Relaxed structures from a DFT study of an ordered monolayer of the phosphonic acid C4H11O3P (R-PO(OH)2 → RPO3* + H2, R = butyl) on bare Mo(110)

They can include metastable forms, forms that only their symmetry keeps from distorting, and reference structures, such as a clean host or a free molecule. Many lattices were held, and may come from another functional. Learned potentials proposed many of the starting structures, and made any amorphous part.

A slab (4 C, 9 H, 12 Mo, 3 O and 1 P atoms), relaxed in rev-vdW-DF2 with the first 6 atoms held:
29
Lattice="0.9076 5.1342 0 -3.6304 2.5671 0 0 0 36" pbc="T T F"
Mo -1.815 1.284 1
Mo -2.723 3.851 1
Mo 0 3.851 1
Mo 0 0 3.223
Mo -0.908 2.567 3.223
Mo -1.815 5.134 3.223
Mo -1.802 1.288 5.432
Mo 0.001 3.839 5.431
Mo -2.723 3.851 5.483
Mo -1.8 5.131 7.518
Mo 0.907 5.132 7.525
Mo -0.904 2.57 7.973
O -2.738 5.376 9.44
O -0.53 0.769 9.487
O -1.657 3.113 9.973
P -2.896 3.98 10.157
C -3.179 4.28 11.904
H -0.519 2.233 11.964
H -1.941 6.053 11.955
H -3.289 3.302 12.404
H -1.094 4.585 12.438
C -2.058 5.118 12.535
C -2.332 5.441 14.006
H -2.017 2.113 14.092
H 0.325 3.392 14.087
H -2.444 4.5 14.576
H -0.263 5.779 14.619
C -1.236 6.297 14.639
H -1.464 6.542 15.688

A slab (4 C, 9 H, 12 Mo, 3 O and 1 P atoms), relaxed in rev-vdW-DF2 with the first 6 atoms held:
29
Lattice="0.9076 5.1342 0 -3.6304 2.5671 0 0 0 36" pbc="T T F"
Mo -1.815 1.284 1
Mo -2.723 3.851 1
Mo 0 3.851 1
Mo 0 0 3.223
Mo -0.908 2.567 3.223
Mo -1.815 5.134 3.223
Mo -1.801 1.288 5.432
Mo 0.002 3.84 5.43
Mo -2.722 3.851 5.482
Mo -1.805 5.131 7.52
Mo 0.906 5.134 7.522
Mo -0.903 2.576 7.97
O -2.731 5.362 9.444
O -0.523 0.747 9.488
O -1.647 3.105 9.966
P -2.891 3.964 10.154
C -3.172 4.25 11.905
H -0.515 2.197 11.976
H -1.953 6.034 11.994
H -3.275 3.264 12.393
H -1.084 4.561 12.419
C -2.052 5.081 12.546
C -2.307 5.352 14.03
H 0.35 3.298 14.144
H -2.005 2.028 14.181
H -2.41 4.39 14.567
H -0.228 5.675 14.61
C -1.203 6.184 14.68
H -1.407 6.37 15.746

A slab (4 C, 9 H, 12 Mo, 3 O and 1 P atoms), relaxed in rev-vdW-DF2 with the first 6 atoms held:
29
Lattice="0.9076 5.1342 0 -3.6304 2.5671 0 0 0 36" pbc="T T F"
Mo -1.815 1.284 1
Mo -2.723 3.851 1
Mo 0 3.851 1
Mo 0 0 3.223
Mo -0.908 2.567 3.223
Mo -1.815 5.134 3.223
Mo -1.812 1.282 5.45
Mo -2.723 3.851 5.423
Mo 0 3.852 5.425
Mo -3.61 2.557 7.625
Mo -0.915 2.573 7.65
Mo -1.818 5.15 7.659
O -0.063 0.06 9.681
O -1.037 2.367 9.672
O -1.655 5.339 9.684
P -1.259 0.907 10.175
C -1.314 0.974 11.97
H -0.086 2.745 12.122
H -1.373 6.581 12.22
H -0.454 5.068 12.339
H -2.824 3.813 12.362
C -0.151 1.749 12.599
C -0.317 1.897 14.113
H -1.29 2.382 14.32
H -2.756 6.278 14.329
H -0.377 0.896 14.579
H -1.847 4.781 14.621
C -2.826 5.268 14.766
H -2.987 5.382 15.85

A slab (8 C, 18 H, 28 Mo, 6 O and 2 P atoms), relaxed in rev-vdW-DF2 with the first 14 atoms held:
62
Lattice="-9.076 2.5671 0 -0.9076 -5.1342 0 0 0 36" pbc="T T F"
Mo -2.723 -3.851 1
Mo -9.076 -1.284 1
Mo -6.353 -1.284 1
Mo -3.63 -1.284 1
Mo -0.908 -1.284 1
Mo -7.261 1.283 1
Mo -4.538 1.284 1
Mo -7.261 -2.567 3.223
Mo -4.538 -2.567 3.223
Mo -1.815 -2.567 3.223
Mo -8.168 0 3.223
Mo -5.446 0 3.223
Mo -2.723 0 3.223
Mo 0 0 3.223
Mo -5.441 -3.847 5.447
Mo -6.347 -1.262 5.412
Mo -3.641 -1.29 5.441
Mo -2.709 -3.86 5.48
Mo -9.085 -1.307 5.46
Mo -0.903 -1.291 5.465
Mo -7.253 1.285 5.463
Mo -8.159 0.044 7.538
Mo -1.852 -2.631 7.644
Mo -7.177 -2.484 7.607
Mo -4.572 -2.503 7.598
Mo -2.74 -0.059 7.58
Mo -5.425 0.015 7.707
Mo -9.047 2.54 7.711
O -3.383 -2.541 9.403
O -8.359 1.06 9.441
O -1.301 -3.884 9.489
O -7.321 -2.452 9.709
O -2.665 0.058 9.754
O -5.945 0.175 9.75
P -2.765 -3.821 10.077
P -6.945 1.292 10.13
C -2.667 -3.509 11.839
H -8.732 -0.283 11.844
H -4.496 -2.354 11.927
C -7.247 1.292 11.901
H -1.971 -2.659 11.96
H -7.926 2.146 12.078
H -2.199 -4.395 12.307
H -7.126 -0.831 12.319
C -7.85 -0.006 12.45
H -3.789 1.072 12.362
H -6.291 1.532 12.399
C -4.025 -3.191 12.476
C -8.24 0.143 13.924
C -3.876 -2.828 13.955
H -3.18 -1.972 14.046
H -9.751 -1.43 14.006
H -8.962 0.976 14.021
H -5.683 -1.622 14.106
H -3.4 -3.669 14.494
H -8.127 -1.963 14.49
C -8.836 -1.123 14.538
H -7.35 0.45 14.506
H -5.909 -3.327 14.566
C -5.208 -2.477 14.615
H -9.103 -0.969 15.595
H -5.081 -2.211 15.675

A slab (8 C, 18 H, 28 Mo, 6 O and 2 P atoms), relaxed in rev-vdW-DF2 with the first 14 atoms held:
62
Lattice="-9.076 2.5671 0 -0.9076 -5.1342 0 0 0 36" pbc="T T F"
Mo -2.723 -3.851 1
Mo -9.076 -1.284 1
Mo -6.353 -1.284 1
Mo -3.63 -1.284 1
Mo -0.908 -1.284 1
Mo -7.261 1.283 1
Mo -4.538 1.284 1
Mo -7.261 -2.567 3.223
Mo -4.538 -2.567 3.223
Mo -1.815 -2.567 3.223
Mo -8.168 0 3.223
Mo -5.446 0 3.223
Mo -2.723 0 3.223
Mo 0 0 3.223
Mo -9.07 -1.262 5.412
Mo -6.365 -1.29 5.442
Mo -7.256 1.288 5.448
Mo -2.733 -3.874 5.459
Mo -3.626 -1.291 5.463
Mo -0.9 -1.282 5.462
Mo -4.525 1.274 5.48
Mo -1.807 -2.523 7.537
Mo -4.573 -2.631 7.642
Mo -9.902 -2.484 7.606
Mo -7.297 -2.5 7.597
Mo -5.462 -0.058 7.583
Mo -8.149 0.016 7.709
Mo -2.696 -0.027 7.712
O -6.1 -2.53 9.399
O -2.007 -1.511 9.439
O -4.025 -3.884 9.489
O -0.975 -5.018 9.707
O -5.396 0.073 9.758
O -8.665 0.179 9.753
P -5.488 -3.811 10.078
P -0.595 -1.275 10.129
C -5.386 -3.494 11.84
H -2.331 -2.912 11.82
H -7.188 -2.296 11.942
C -0.909 -1.277 11.898
H -4.676 -2.655 11.96
H -1.615 -0.443 12.062
H -4.026 0.748 12.309
H -6.524 1.128 12.346
H -0.721 -3.386 12.356
C -1.48 -2.589 12.448
H -9.043 1.563 12.405
C -6.739 -3.154 12.477
C -1.924 -2.43 13.907
H -3.351 -4.079 13.975
C -6.586 -2.822 13.964
H -2.69 -1.633 13.962
H -5.868 -1.987 14.074
H -8.361 -1.573 14.139
H -1.721 -4.512 14.533
C -2.475 -3.71 14.532
H -1.07 -2.064 14.509
H -5.225 1.449 14.487
C -7.909 -2.452 14.629
H -7.724 1.852 14.558
H -2.79 -3.544 15.574
H -7.779 -2.214 15.695

A slab (8 C, 18 H, 28 Mo, 6 O and 2 P atoms), relaxed in rev-vdW-DF2 with the first 14 atoms held:
62
Lattice="-9.076 2.5671 0 -0.9076 -5.1342 0 0 0 36" pbc="T T F"
Mo -2.723 -3.851 1
Mo -9.076 -1.284 1
Mo -6.353 -1.284 1
Mo -3.63 -1.284 1
Mo -0.908 -1.284 1
Mo -7.261 1.283 1
Mo -4.538 1.284 1
Mo -7.261 -2.567 3.223
Mo -4.538 -2.567 3.223
Mo -1.815 -2.567 3.223
Mo -8.168 0 3.223
Mo -5.446 0 3.223
Mo -2.723 0 3.223
Mo 0 0 3.223
Mo -2.749 -3.85 5.427
Mo -9.065 -1.268 5.44
Mo -6.343 -1.292 5.435
Mo -3.636 -1.269 5.435
Mo -0.912 -1.271 5.455
Mo -7.255 1.273 5.471
Mo -4.545 1.283 5.474
Mo -0.91 -5.129 7.567
Mo -1.873 -2.657 7.555
Mo -8.116 0.043 7.614
Mo -4.547 -2.586 7.668
Mo -7.3 -2.452 7.667
Mo -5.387 0.002 7.686
Mo -2.704 -0.029 7.682
O -8.79 1.341 9.357
O -4.664 -2.806 9.704
O -1.687 -2.779 9.655
O -7.186 -2.523 9.744
O -2.073 -0.248 9.705
O -5.319 0.257 9.738
P -1.123 -1.409 10.082
P -6.004 -3.41 10.22
H -9.241 -2.421 11.708
C -0.777 -1.395 11.841
C -5.907 -3.431 12.016
H -9.186 0.309 12.012
H -4.542 -1.76 12.149
H -1.752 -4.399 12.226
C -0.13 -0.099 12.345
H -4.27 0.911 12.264
H -1.725 -1.606 12.37
H -6.232 -1.317 12.389
H -5.981 1.374 12.401
C -5.48 -2.092 12.629
H -8.221 -1.169 13.76
C -8.767 2.341 13.807
H -8.032 1.518 13.89
C -5.288 -2.197 14.144
H -0.741 -3.26 14.381
H -4.545 -2.988 14.356
C -9.075 -1.507 14.37
H -3.877 -0.547 14.365
H -0.557 -0.533 14.424
H -6.231 -2.535 14.612
H -5.573 -0.083 14.619
C -4.839 -0.887 14.787
H -8.715 -1.644 15.402
H -4.709 -0.998 15.875

A slab (4 C, 9 H, 16 Mo, 3 O and 1 P atoms), relaxed in rev-vdW-DF2 with the first 8 atoms held:
33
Lattice="5.4456 0 0 -1.8152 5.1342 0 0 0 36" pbc="T T F"
Mo 0.908 1.284 1
Mo 3.63 1.284 1
Mo 0 3.851 1
Mo 2.723 3.851 1
Mo 0 0 3.223
Mo 2.723 0 3.223
Mo -0.908 2.567 3.223
Mo 1.815 2.567 3.223
Mo -0.008 3.839 5.41
Mo 0.903 1.283 5.475
Mo 3.633 1.289 5.471
Mo 2.724 3.846 5.475
Mo 0.083 0.021 7.597
Mo 1.805 2.653 7.597
Mo 0.873 5.085 7.629
Mo 4.536 2.562 7.673
O -0.338 1.21 9.448
O 3.07 2.654 9.446
O 2.799 0.113 9.782
P 3.667 1.337 10.085
H 0.302 2.673 11.71
H -1.108 3.727 11.713
C 3.86 1.611 11.848
C -0.691 2.814 12.176
H 4.273 0.68 12.275
H 2.846 1.742 12.267
H 1.372 4.05 13.621
H -0.041 5.128 13.625
C -0.54 3.008 13.686
C 0.361 4.189 14.04
H -0.136 2.081 14.135
H 3.906 3.153 14.138
H 0.461 4.315 15.129

A slab (4 C, 9 H, 16 Mo, 3 O and 1 P atoms), relaxed in rev-vdW-DF2 with the first 8 atoms held:
33
Lattice="-5.4456 0 0 -0.9076 -5.1342 0 0 0 36" pbc="T T F"
Mo -5.446 -3.851 1
Mo -2.723 -3.851 1
Mo -3.63 -1.284 1
Mo -0.908 -1.284 1
Mo -4.538 -2.567 3.223
Mo -1.815 -2.567 3.223
Mo -2.723 0 3.223
Mo 0 0 3.223
Mo -5.449 -3.86 5.435
Mo -2.715 -3.831 5.45
Mo -3.635 -1.287 5.475
Mo -0.902 -1.292 5.464
Mo -3.619 -5.094 7.558
Mo -1.762 -2.669 7.621
Mo -0.054 -0.017 7.641
Mo -4.581 -2.55 7.658
O -3.049 -2.566 9.381
O -5.101 -1.161 9.494
O -2.788 -0.047 9.741
P -3.633 -1.275 10.068
H -1.177 -4.692 11.609
C -3.684 -1.602 11.834
H -4.389 -2.439 11.979
H -2.677 -1.984 12.074
H -4.272 -4.698 12.478
C -0.96 -5.082 12.62
H -0.711 -0.827 12.748
C -4.04 -0.403 12.721
H -2.361 -3.749 13.647
H -0.698 -3.121 13.554
C -1.3 -4.037 13.684
H -3.823 -0.681 13.77
H -1.095 -4.424 14.697

A slab (4 C, 9 H, 16 Mo, 3 O and 1 P atoms), relaxed in rev-vdW-DF2 with the first 8 atoms held:
33
Lattice="5.4456 0 0 -1.8152 5.1342 0 0 0 36" pbc="T T F"
Mo 0.908 1.284 1
Mo 3.63 1.284 1
Mo 0 3.851 1
Mo 2.723 3.851 1
Mo 0 0 3.223
Mo 2.723 0 3.223
Mo -0.908 2.567 3.223
Mo 1.815 2.567 3.223
Mo -0.009 3.84 5.411
Mo 0.904 1.283 5.474
Mo 3.633 1.289 5.47
Mo 2.725 3.846 5.475
Mo 0.08 0.027 7.601
Mo 1.801 2.655 7.595
Mo 0.877 5.085 7.629
Mo -0.903 2.56 7.671
O 3.077 2.657 9.418
O -0.333 1.213 9.475
O 2.801 0.117 9.784
P 3.664 1.347 10.086
C 3.742 1.708 11.842
H -1.265 5.013 11.804
H 4.407 2.584 11.937
H 2.722 2.055 12.087
H 1.818 4.784 12.522
C 0.241 0.307 12.775
C 4.18 0.576 12.778
H 0.773 1.274 12.861
H 3.87 0.847 13.805
H -0.102 4.248 13.881
C -1.164 4.535 13.938
H 3.685 3.608 13.952
H -1.324 5.04 14.904
